Orthorhombic VO2At from first principles

VO2At was derived from TaO2At (Cmcm; itself a constructed crystal) by replacing Ta by V.

rVV10: plane-wave DFT (our DFT code), gave the structure
HSE06+D3(BJ): hybrid DFT (our DFT code), at the rVV10 geometry

Computing times, on virtual CPUs of a shared AMD EPYC server
Method | k-points | One run
rVV10 (our DFT code) | 10×9×9 | 2.6 min on 2 CPUs
r2SCAN+D3(BJ) (our DFT code) | 10×9×9 | 1.8 min on 4 CPUs
HLE17 (VASP) | 10×9×9 | not given
HISS (our DFT code) | 5×5×5 | 4 min on 8 CPUs
HSE06+D3(BJ) (our DFT code) | 5×5×5 | 2.3 min on 8 CPUs
One run is the wall time to compute the 8-atom cell from scratch, at fixed geometry with those k-points, plus any analysis of its bands, orbitals and charges, which differs between methods.

The cell's proportions changed by 46% as it relaxed. Spin-orbit coupling splits the 6p bands of At by 2 eV or more, so the gaps, masses and densities of states of a method without it are rough. The density of states is a broadened average over interpolated bands, and can be 20% or more from the value at the Fermi level itself. Bulk VO2At was computed with parallel spins. At its relaxed geometry under rVV10, the lower of two antiparallel starts ends about 95 meV per magnetic atom higher, and no other order was tried. The geometry comes from the rVV10 functional, which tends to make lattice constants too large, by up to about 3%.

The crystal is orthorhombic (Cmcm). Its primitive cell in JSON:
{"lattice_angstrom": [[0.0, 0.0, -3.87], [-3.2243, 0.0, 0.0], [-1.6122, 13.0664, 0.0]], "species": ["O", "O", "O", "O", "V", "V", "At", "At"], "fractional": [[0.75, 0.4265, 0.1469], [0.25, 0.5735, 0.8531], [0.75, 0.0276, 0.9449], [0.25, 0.9724, 0.0551], [0.75, 0.9564, 0.0872], [0.25, 0.0436, 0.9128], [0.75, 0.1789, 0.6421], [0.25, 0.8211, 0.3579]]}

At 0 K, rVV10 finds no imaginary vibration at the zone centre, though r2SCAN+D3(BJ) in our DFT code finds it unstable, with imaginary vibration at the zone centre (down to 331i cm⁻¹).

Property | Method and value
Formation energy (eV/atom) | rVV10 gives −1.921
Spin moment per atom (μB) | rVV10 gives 0.23, HSE06+D3(BJ) gives 0.16
Volume per atom (Å³) | rVV10 gives 20.38
Density of states at E_F (states/eV per atom) | rVV10 gives 0.33

It has no band gap in rVV10, and the states at the Fermi level are mainly V d and At p.